Relaxed structures from a DFT study of these cases:
- a layer of atomic N on the Al-terminated RuAl(100) surface; 9.8 N atoms/nm²
- subsurface interstitial N under the Al-terminated RuAl(100) surface
- inward diffusion of N at the Al-terminated RuAl(100) surface
- outward diffusion of N at the Al-terminated RuAl(100) surface
- the transition state for diffusion of N into the Al-terminated RuAl(100) surface

They can include metastable forms, forms that only their symmetry keeps from distorting, and reference structures, such as a clean host or a free molecule. Many lattices were held, and may come from another functional. Learned potentials proposed many of the starting structures, and made any amorphous part.

A slab (40 Al, 7 N and 32 Ru atoms), relaxed in rev-vdW-DF2 with the first 24 atoms held:
79
Lattice="8.4615 0 0 0 8.4615 0 0 0 25.5" pbc="T T F"
Al 0 0 5.5
Al 4.231 0 5.5
Al 2.115 2.115 5.5
Al 6.346 2.115 5.5
Al 0 4.231 5.5
Al 4.231 4.231 5.5
Al 2.115 6.346 5.5
Al 6.346 6.346 5.5
Ru 2.115 0 6.996
Ru 6.346 0 6.996
Ru 0 2.115 6.996
Ru 4.231 2.115 6.996
Ru 2.115 4.231 6.996
Ru 6.346 4.231 6.996
Ru 0 6.346 6.996
Ru 4.231 6.346 6.996
Al 0 0 8.492
Al 4.231 0 8.492
Al 2.115 2.115 8.492
Al 6.346 2.115 8.492
Al 0 4.231 8.492
Al 4.231 4.231 8.492
Al 2.115 6.346 8.492
Al 6.346 6.346 8.492
Ru 6.346 0 9.989
Ru -0.001 2.117 9.995
Ru 4.23 2.118 9.994
Ru 2.114 4.231 9.994
Ru 6.344 4.233 9.992
Ru 0.001 6.342 9.99
Ru 4.233 6.348 9.986
Ru 2.119 8.458 9.987
Al 0.007 0.006 11.466
Al 4.239 0.006 11.473
Al 2.113 2.116 11.488
Al 6.349 2.12 11.487
Al 4.22 4.231 11.477
Al 8.457 4.221 11.48
Al 2.12 6.339 11.48
Al 6.345 6.348 11.48
Ru 2.153 0.003 12.968
Ru 6.334 0.014 12.975
Ru 4.23 2.137 13.005
Ru 8.46 2.14 13.018
Ru 2.116 4.217 13.008
Ru 6.322 4.228 12.997
Ru 0.005 6.317 12.958
Ru 4.234 6.337 12.971
Al 0.006 8.442 14.235
Al 2.095 6.304 14.449
Al 6.377 6.383 14.435
Al 4.279 0.061 14.464
Al 2.117 2.147 14.512
Al 6.323 2.107 14.516
Al 0.014 4.224 14.485
Al 4.165 4.192 14.539
Ru 4.265 6.393 15.807
Ru 6.37 4.255 15.867
Ru 2.114 8.447 15.875
Ru 8.439 6.326 15.962
Ru 6.406 0.054 16.113
N 0.052 8.398 16.12
Ru 4.183 2.083 16.158
Ru 8.417 2.072 16.184
Ru 2.024 4.271 16.212
Al 4.283 4.407 17.434
Al 2.348 6.469 17.547
Al 4.152 8.368 17.482
Al 2.219 1.86 17.647
Al 6.08 2.413 17.665
N 0.934 3.206 17.738
Al 6.156 6.268 17.71
Al 8.142 4.57 17.825
N 7.295 1.103 17.925
Al 0.089 8.204 18.032
N 6.198 4.269 18.119
N 4.26 6.468 18.084
N 2.021 8.393 18.138
N 7.998 6.43 18.243
